Relaxed crystal structures

Ca3O(OH)4 (P-3m1), relaxed in r2SCAN+rVV10:
{"group": "P-3m1", "cell": {"a": 3.501, "c": 12.685}, "sites": [["Ca", "1a", 0, 0, 0], ["Ca", "2d", "1/3", "2/3", 0.3924], ["O", "1b", 0, 0, 0.5], ["O", "2d", "1/3", "2/3", 0.0918], ["O", "2d", "1/3", "2/3", 0.7001], ["H", "2d", "1/3", "2/3", 0.1675], ["H", "2d", "1/3", "2/3", 0.7761]]}

Ca(OH)2 (Pmn21), relaxed in r2SCAN+rVV10:
{"group": "Pmn2_1", "cell": {"a": 3.563, "b": 5.117, "c": 5.586}, "sites": [["Ca", "2a", 0, 0.2731, 0], ["O", "2a", 0, 0.4488, 0.3959], ["O", "2a", 0, 0.972, 0.6817], ["H", "2a", 0, 0.2898, 0.4905], ["H", "2a", 0, 0.8368, 0.8035]]}

Ca(OH)2 (Fdd2), relaxed in r2SCAN+rVV10:
{"group": "Fdd2", "cell": {"a": 6.69, "b": 9.044, "c": 6.731}, "sites": [["Ca", "8a", 0, 0, 0], ["O", "16b", 0.9935, 0.2571, 0.0109], ["H", "16b", 0.9103, 0.3242, 0.0884]]}

KCa(OH)3 (R3c), relaxed in r2SCAN+rVV10:
{"group": "R3c", "cell": {"a": 6.353, "c": 16.709}, "sites": [["K", "6a", 0, 0, 0.295], ["Ca", "6a", 0, 0, -0.009], ["O", "18b", 0.409, 0.9936, 0.2445], ["H", "18b", 0.3462, 0.8884, 0.2906]]}

CaCd(OH)4 (Pm), relaxed in r2SCAN+rVV10:
{"group": "Pm", "cell": {"a": 5.028, "b": 3.524, "c": 5.609, "beta": 89.62}, "sites": [["Ca", "1a", 0.273, 0, 0], ["Cd", "1b", 0.7308, 0.5, 0.4975], ["O", "1a", 0.4616, 0, 0.3873], ["O", "1b", 0.5519, 0.5, 0.8878], ["O", "1a", 0.9788, 0, 0.678], ["O", "1b", 0.0279, 0.5, 0.1867], ["H", "1a", 0.3079, 0, 0.4931], ["H", "1b", 0.7104, 0.5, 0.9855], ["H", "1a", 0.8353, 0, 0.7943], ["H", "1b", 0.1668, 0.5, 0.306]]}

CsCa(OH)3 (R3c), relaxed in r2SCAN:
{"group": "R3c", "cell": {"a": 6.513, "c": 17.466}, "sites": [["Cs", "6a", 0, 0, 0.28], ["Ca", "6a", 0, 0, -0.0037], ["O", "18b", 0.51, -0.0232, 0.2607], ["H", "18b", 0.3573, 0.874, 0.2837]]}

RbCa(OH)3 (R3c), relaxed in r2SCAN+rVV10:
{"group": "R3c", "cell": {"a": 6.347, "c": 17.175}, "sites": [["Rb", "6a", 0, 0, 0.297], ["Ca", "6a", 0, 0, 0.0083], ["O", "18b", 0.5306, 0.9744, 0.2736], ["H", "18b", 0.3691, 0.8782, 0.2955]]}

RbCa(OH)3 (P1), relaxed in r2SCAN+rVV10:
{"group": "P1", "cell": {"a": 4.666, "b": 4.666, "c": 4.652, "alpha": 94.72, "beta": 95.09, "gamma": 96.57}, "sites": [["Rb", "1a", 0.5, 0.5, 0.5], ["Ca", "1a", -0.0965, 0.1019, -0.0213], ["O", "1a", 0.4063, 0.042, 0.9247], ["O", "1a", -0.0442, 0.5951, 1.0305], ["O", "1a", 0.9433, 0.0511, 0.4757], ["H", "1a", 0.3238, -0.1479, -0.0296], ["H", "1a", -0.0382, 0.6893, 0.2254], ["H", "1a", 0.1347, 0.0204, 0.5592]]}

RbCa(OH)3 (R3), relaxed in optB86b-vdW:
{"group": "R3", "cell": {"a": 6.366, "c": 8.761}, "sites": [["Rb", "3a", 0, 0, 0.56], ["Ca", "3a", 0, 0, -0.0242], ["O", "9b", 0.3115, 0.1492, 0.1696], ["H", "9b", 0.1969, 0.189, 0.2175]]}

Ca(OH)2 (Pca21), relaxed in r2SCAN+rVV10:
{"group": "Pca2_1", "cell": {"a": 6.003, "b": 5.211, "c": 5.964}, "sites": [["Ca", "4a", 0.0703, 0.3032, 0.128], ["O", "4a", 0.3851, 0.081, 0.2511], ["O", "4a", 0.754, 0.4028, 0.3905], ["H", "4a", 0.5186, 0.1796, 0.2222], ["H", "4a", 0.7829, 0.2192, 0.3976]]}

CsCa(OH)3 (R3), relaxed in r2SCAN+rVV10:
{"group": "R3", "cell": {"a": 6.483, "c": 8.67}, "sites": [["Cs", "3a", 0, 0, 0.56], ["Ca", "3a", 0, 0, -0.0081], ["O", "9b", 0.3118, 0.1506, 0.1846], ["H", "9b", 0.2036, 0.1892, 0.2366]]}

KCa(OH)3 (P1), relaxed in r2SCAN:
{"group": "P1", "cell": {"a": 4.67, "b": 4.665, "c": 4.623, "alpha": 92.13, "beta": 81.62, "gamma": 93.42}, "sites": [["K", "1a", 0.56, 0.56, 0.56], ["Ca", "1a", 0.0089, -0.0078, 0.9198], ["O", "1a", 0.5081, 0.0453, 0.9327], ["O", "1a", 0.9467, 0.486, 0.9854], ["O", "1a", 0.0822, 0.9029, 0.4231], ["H", "1a", 0.5741, 0.2343, -0.0024], ["H", "1a", 0.025, 0.5492, 0.162], ["H", "1a", 0.2716, 0.9596, 0.3186]]}

CsCa(OH)3 (P1), relaxed in r2SCAN+rVV10:
{"group": "P1", "cell": {"a": 4.696, "b": 4.732, "c": 4.752, "alpha": 84.99, "beta": 85.82, "gamma": 93.13}, "sites": [["Cs", "1a", 0.56, 0.55, 0.535], ["Ca", "1a", 0.0305, -0.026, 0.9448], ["O", "1a", 0.5275, 0.0086, 1.002], ["O", "1a", 0.0036, 0.4786, 0.9933], ["O", "1a", 0.0685, 1.0241, 0.453], ["H", "1a", 0.5874, 0.2006, 0.0359], ["H", "1a", 0.0436, 0.407, 0.1828], ["H", "1a", 0.2637, 0.0263, 0.371]]}

CsCa(OH)3 (P63/m), relaxed in r2SCAN:
{"group": "P6_3/m", "cell": {"a": 6.349, "c": 6.271}, "sites": [["Cs", "2c", "1/3", "2/3", 0.25], ["Ca", "2b", 0, 0, 0], ["O", "6h", 0.3224, 0.1427, 0.25], ["H", "6h", 0.4626, 0.3038, 0.25]]}
